Relaxed crystal structures

Sc6Sn2O (P-3m1), relaxed in r2SCAN:
{"group": "P-3m1", "cell": {"a": 6.315, "c": 5.199}, "sites": [["Sc", "6i", 0.1661, 0.8339, 0.2521], ["Sn", "2d", "1/3", "2/3", 0.7468], ["O", "1a", 0, 0, 0]]}

Sc3P2Te (P63/mmc), relaxed in r2SCAN:
{"group": "P6_3/mmc", "cell": {"a": 3.864, "c": 19.264}, "sites": [["Sc", "2a", 0, 0, 0], ["Sc", "4f", "1/3", "2/3", 0.148], ["P", "4f", "1/3", "2/3", 0.5783], ["Te", "2b", 0, 0, 0.25]]}

Sc2HCl2 (C2/m), relaxed in r2SCAN:
{"group": "C2/m", "cell": {"a": 18.28, "b": 3.474, "c": 6.053, "beta": 96.02}, "sites": [["Sc", "4i", 0.1803, 0, 0.3925], ["Sc", "4i", 0.3187, 0, 0.1083], ["H", "4i", 0.2091, 0, 0.0677], ["Cl", "4i", 0.0924, 0, 0.697], ["Cl", "4i", 0.4089, 0, 0.8045]]}

Sc2HCl2 (P-3m1), relaxed in r2SCAN:
{"group": "P-3m1", "cell": {"a": 3.412, "c": 9.172}, "sites": [["Sc", "2d", "1/3", "2/3", 0.1366], ["H", "1a", 0, 0, 0], ["Cl", "2d", "1/3", "2/3", 0.6816]]}

Sc4CP2 (Pbam), relaxed in r2SCAN:
{"group": "Pbam", "cell": {"a": 6.513, "b": 10.456, "c": 3.684}, "sites": [["Sc", "4g", 0.1237, 0.1965, 0], ["Sc", "4h", 0.2175, 0.947, 0.5], ["C", "2a", 0, 0, 0], ["P", "4h", 0.0859, 0.6787, 0.5]]}

Sc4Bi3Se (Cmmm), relaxed in r2SCAN:
{"group": "Cmmm", "cell": {"a": 8.339, "b": 11.763, "c": 4.154}, "sites": [["Sc", "4g", 0.2391, 0, 0], ["Sc", "4j", 0, 0.2436, 0.5], ["Bi", "2c", 0.5, 0, 0.5], ["Bi", "4e", 0.25, 0.25, 0], ["Se", "2d", 0, 0, 0.5]]}

Sc3P2Te (Immm), relaxed in r2SCAN:
{"group": "Immm", "cell": {"a": 3.851, "b": 11.738, "c": 5.555}, "sites": [["Te", "2a", 0, 0, 0], ["P", "4g", 0, 0.3383, 0], ["Sc", "2c", 0.5, 0.5, 0], ["Sc", "4h", 0, 0.3098, 0.5]]}

Sc4CP2 (R-3m), relaxed in r2SCAN:
{"group": "R-3m", "cell": {"a": 3.588, "c": 35.058}, "sites": [["C", "3a", 0, 0, 0], ["Sc", "6c", 0, 0, 0.1245], ["P", "6c", 0, 0, 0.2491], ["Sc", "6c", 0, 0, 0.3676]]}

Sc4CP2 (Pbam), relaxed in PBEsol:
{"group": "Pbam", "cell": {"a": 6.446, "b": 10.332, "c": 3.653}, "sites": [["Sc", "4g", 0.1274, 0.1968, 0], ["Sc", "4h", 0.2169, 0.9471, 0.5], ["C", "2a", 0, 0, 0], ["P", "4h", 0.0852, 0.6809, 0.5]]}

Sc6Sn2O (Fm-3m), relaxed in r2SCAN:
{"group": "Fm-3m", "cell": {"a": 8.959}, "sites": [["O", "4a", 0, 0, 0], ["Sc", "24e", 0.2514, 0, 0], ["Sn", "8c", 0.25, 0.25, 0.25]]}
